Relaxed structures: P63mc InN(11-20) on P-4m2 InGaAs2(001) [zincblende (100)]

1 cell of InN(11-20) on 2 of InGaAs2(001), with [1-100] along [110]; the film is strained by +2.0% and −4.8% in the plane and +1.8% along its normal. The learned potential PET-MAD placed the film on the substrate, for up to three pairs of terminations. DFT then relaxed up to 6 Å on each side of the interface, with the rest of the substrate held and the rest of the film rigid, and the same atoms of each slab alone.

The interface (16 As, 8 Ga, 34 In and 26 N atoms), relaxed in r2SCAN+rVV10:
84
Lattice="4.1287 4.1287 0 -4.1287 4.1287 0 0 0 60.48" pbc="T T F"
As -2.066 3.893 7.728
As 2.061 4.356 7.727
Ga -2.064 6.188 7.695
In -0.003 4.122 9.418
In -0.003 8.253 9.415
As -0.003 2.058 11.036
As 0.005 6.189 11.036
Ga -2.064 2.064 12.389
Ga 2.064 2.064 12.389
As -2.064 4.129 13.752
As 2.064 4.129 13.752
In 0 0 15.354
In 0 4.129 15.354
As 0 2.064 16.956
As 0 6.193 16.956
Ga -2.064 2.064 18.318
Ga 2.064 2.064 18.318
As -2.064 4.129 19.681
As 2.064 4.129 19.681
In 0 0 21.283
In 0 4.129 21.283
As 0 2.064 22.884
As 0 6.193 22.884
Ga -2.064 2.064 24.247
Ga 2.064 2.064 24.247
As -2.038 4.134 25.561
As 1.99 4.125 25.651
In 0.034 8.211 27.109
In -0.115 3.943 27.298
As 0.04 6.181 28.701
As 0.236 1.915 28.93
Ga 2.124 5.472 29.609
N 1.885 4.278 31.071
In -0.934 6.663 31.134
In -0.119 3.427 31.244
N -1.733 4.722 31.218
N -0.229 2.126 32.948
In -2.902 4.646 32.944
N 0.304 6.837 32.912
In 1.931 5.411 32.962
N 1.793 4.183 34.719
In -0.842 6.731 34.736
In -0.164 3.298 34.76
N -1.732 4.784 34.768
N -0.298 2.102 36.541
In -2.905 4.682 36.542
In 1.881 5.339 36.541
N 0.334 6.861 36.542
In -0.184 3.275 38.342
N 1.767 4.167 38.342
N -1.731 4.797 38.343
In -0.841 6.747 38.343
N -0.298 2.102 40.144
In -2.905 4.682 40.145
In 1.881 5.339 40.144
N 0.334 6.861 40.145
In -0.184 3.275 41.945
N 1.767 4.167 41.945
N -1.731 4.797 41.946
In -0.841 6.747 41.946
N -0.298 2.102 43.746
In -2.905 4.682 43.747
In 1.881 5.339 43.746
N 0.334 6.861 43.747
In -0.184 3.275 45.547
N 1.767 4.167 45.548
N -1.731 4.797 45.549
In -0.841 6.747 45.549
N -0.298 2.103 47.349
In 1.881 5.339 47.349
In -2.905 4.682 47.35
N 0.334 6.861 47.35
In -0.18 3.291 49.124
In -0.856 6.743 49.126
N 1.771 4.182 49.158
N -1.748 4.792 49.159
N -0.281 2.115 50.947
N 0.319 6.846 50.948
In -2.932 4.657 50.982
In 1.907 5.367 50.979
In -0.151 3.538 52.541
In -1.103 6.714 52.542
N 1.798 4.217 52.786
N -1.781 4.765 52.788

The strained slab of P63mc InN(11-20) alone (26 In and 26 N atoms), relaxed in r2SCAN+rVV10:
52
Lattice="4.1287 4.1287 0 -4.1287 4.1287 0 0 0 35.84" pbc="T T F"
N 1.786 4.223 7.078
N -1.78 4.785 7.079
In -0.162 3.525 7.301
In -1.083 6.734 7.301
N -0.287 2.117 8.916
In -2.925 4.673 8.886
In 1.898 5.369 8.886
N 0.326 6.859 8.916
In -0.181 3.297 10.731
N 1.772 4.188 10.712
N -1.745 4.8 10.713
In -0.854 6.753 10.732
N -0.297 2.11 12.515
In -2.905 4.69 12.516
In 1.881 5.347 12.515
N 0.334 6.869 12.516
In -0.183 3.283 14.316
N 1.767 4.175 14.317
N -1.73 4.805 14.318
In -0.841 6.755 14.318
N -0.297 2.11 16.118
In -2.905 4.69 16.119
In 1.881 5.347 16.118
N 0.334 6.869 16.119
In -0.183 3.283 17.919
N 1.767 4.175 17.919
N -1.73 4.805 17.92
In -0.841 6.755 17.92
N -0.297 2.11 19.721
In -2.905 4.69 19.722
In 1.881 5.347 19.721
N 0.334 6.869 19.722
In -0.183 3.283 21.522
N 1.767 4.175 21.522
N -1.73 4.805 21.523
In -0.841 6.755 21.523
N -0.297 2.11 23.323
In -2.905 4.69 23.324
In 1.881 5.347 23.323
N 0.334 6.869 23.324
In -0.179 3.299 25.099
N 1.772 4.19 25.133
N -1.747 4.8 25.134
In -0.856 6.751 25.1
N -0.281 2.123 26.921
N 0.32 6.854 26.922
In -2.931 4.665 26.956
In 1.908 5.375 26.954
In -0.151 3.546 28.515
In -1.103 6.722 28.516
N 1.798 4.225 28.761
N -1.78 4.773 28.762

The interface (16 As, 8 Ga, 34 In and 26 N atoms), relaxed in r2SCAN+rVV10:
84
Lattice="4.1287 4.1287 0 -4.1287 4.1287 0 0 0 60.48" pbc="T T F"
In 0 0.005 7.722
As 0.001 2.473 7.971
As 0.002 5.793 7.973
Ga -2.065 2.064 9.422
Ga 2.063 2.063 9.423
As -2.076 4.127 10.82
As 2.077 4.128 10.819
In 0 0 12.417
In 0 4.129 12.417
As 0 2.064 14.019
As 0 6.193 14.019
Ga -2.064 2.064 15.382
Ga 2.064 2.064 15.382
As -2.064 4.129 16.744
As 2.064 4.129 16.744
In 0 0 18.346
In 0 4.129 18.346
As 0 2.064 19.948
As 0 6.193 19.948
Ga -2.064 2.064 21.311
Ga 2.064 2.064 21.311
As -2.064 4.129 22.673
As 2.064 4.129 22.673
In 0 0 24.275
In 0 4.129 24.275
As -0.004 6.19 25.839
As -0.034 2.076 25.901
Ga -2.026 6.185 27.207
Ga 1.977 6.09 27.279
As -2.234 4.145 28.545
As 2.416 4.096 28.693
In 0.037 3.473 29.505
N -0.177 2.053 31.099
In -3.023 4.434 31.096
N 0.327 6.598 31.149
In 1.977 5.335 31.228
N 1.848 4.021 32.921
N -1.76 4.599 32.871
In -0.83 6.535 32.899
In -0.123 3.177 32.957
N -0.261 1.946 34.707
In -2.897 4.497 34.706
In 1.911 5.193 34.734
N 0.338 6.677 34.729
In -0.173 3.107 36.514
N 1.777 3.999 36.514
N -1.72 4.629 36.515
In -0.831 6.579 36.516
N -0.287 1.935 38.316
In -2.895 4.514 38.317
In 1.891 5.171 38.316
N 0.344 6.693 38.317
In -0.173 3.107 40.117
N 1.777 3.999 40.117
N -1.72 4.629 40.118
In -0.831 6.579 40.118
N -0.287 1.935 41.918
In -2.895 4.514 41.92
In 1.891 5.171 41.918
N 0.344 6.693 41.919
In -0.173 3.107 43.72
N 1.777 3.999 43.72
N -1.72 4.629 43.721
In -0.831 6.579 43.721
N -0.287 1.935 45.521
In -2.895 4.514 45.522
In 1.891 5.171 45.521
N 0.344 6.693 45.522
In -0.173 3.107 47.322
N 1.777 3.999 47.322
N -1.72 4.629 47.323
In -0.831 6.579 47.324
N -0.282 1.95 49.132
In -2.91 4.511 49.099
In 1.895 5.188 49.098
N 0.327 6.689 49.133
N 1.794 4.011 50.92
N -1.734 4.613 50.921
In -0.146 3.135 50.953
In -0.857 6.553 50.955
In -3.157 4.482 52.515
In 1.924 5.434 52.514
N -0.256 1.985 52.76
N 0.294 6.661 52.761
